Crystal record: TiV2Fe (Immm)

TiV2Fe was built from TiV2Cr (Immm; itself a constructed crystal) by replacing Cr by Fe.

How was it computed?
We optimised the atoms and lattice with plane-wave r2SCAN in our DFT code, keeping the symmetry. We then ran RPA@r2SCAN (VASP) on the result. For comparison we relaxed it with the hybrid HSE06 (our DFT code) and PBEsol (our DFT code).

Computing times, on virtual CPUs of a shared AMD EPYC server
Method | k-points | One run
r2SCAN (our DFT code) | 14×14×14 | 90 s on 1 CPU
PBEsol (our DFT code) | 14×14×14 | 55 s on 1 CPU
r2SCAN+rVV10 (our DFT code) | 14×14×14 | 52 s on 1 CPU
HSE06 (our DFT code) | 11×11×11 | 33 s on 8 CPUs
RPA@r2SCAN (VASP) | n/a | not given
One run is the wall time to compute the 4-atom cell from scratch, at fixed geometry with those k-points, plus any analysis of its bands, orbitals and charges, which differs between methods. The RPA's time for a cell covers about twenty starts of its program, on the primitive cell and several k-meshes, which count as one run.

The properties listed below are for a state with no moment on Fe. The RPA's numerical error is about 5 meV per atom in a crystal with a clear gap and 15 in one without, or at times three times that, so it doesn't resolve smaller differences. Its formation energies count from magnetic elements whose own energies can be 0.1 to 0.2 eV per atom off. HSE06 tends to make a metal's bands too wide and its moments too large, so a GGA is often nearer to measurement. The density of states is a broadened average over interpolated bands, and can be 20% or more from the value at the Fermi level itself.

Where are the atoms?
The crystal is orthorhombic (Immm). Its primitive cell in fractional coordinates:
a, b, c = 2.937, 4.042, 5.04 Å; α, β, γ = 113.64°, 106.94°, 90°
Ti 0 0 0
V 0.2385 0.7385 0.4771
V 0.7615 0.2615 0.5229
Fe 0.5 0.5 0

What is known of its stability?
At 0 K, PBEsol finds no imaginary vibration at the zone centre.

What does the calculation predict?
Property | r2SCAN | HSE06 | PBEsol | RPA@r2SCAN
Formation energy (eV/atom) | −0.091 | 0.030 | −0.220 | −0.154
Volume per atom (Å³) | 12.99 | 12.85 | 12.70 | n/a
Bulk modulus (GPa) | 199 | n/a | 203 | n/a
Density of states at E_F (states/eV per atom) | 0.56 | 0.42 | 0.61 | n/a
Shear modulus (GPa) | 92 | n/a | 88 | n/a
Debye temperature from elasticity (K) | 528 | n/a | 517 | n/a

It has no band gap in r2SCAN. It has none in HSE06 either. The machine-learned potential MACE-MPA-0 disagrees on the shear modulus, giving 60 GPa.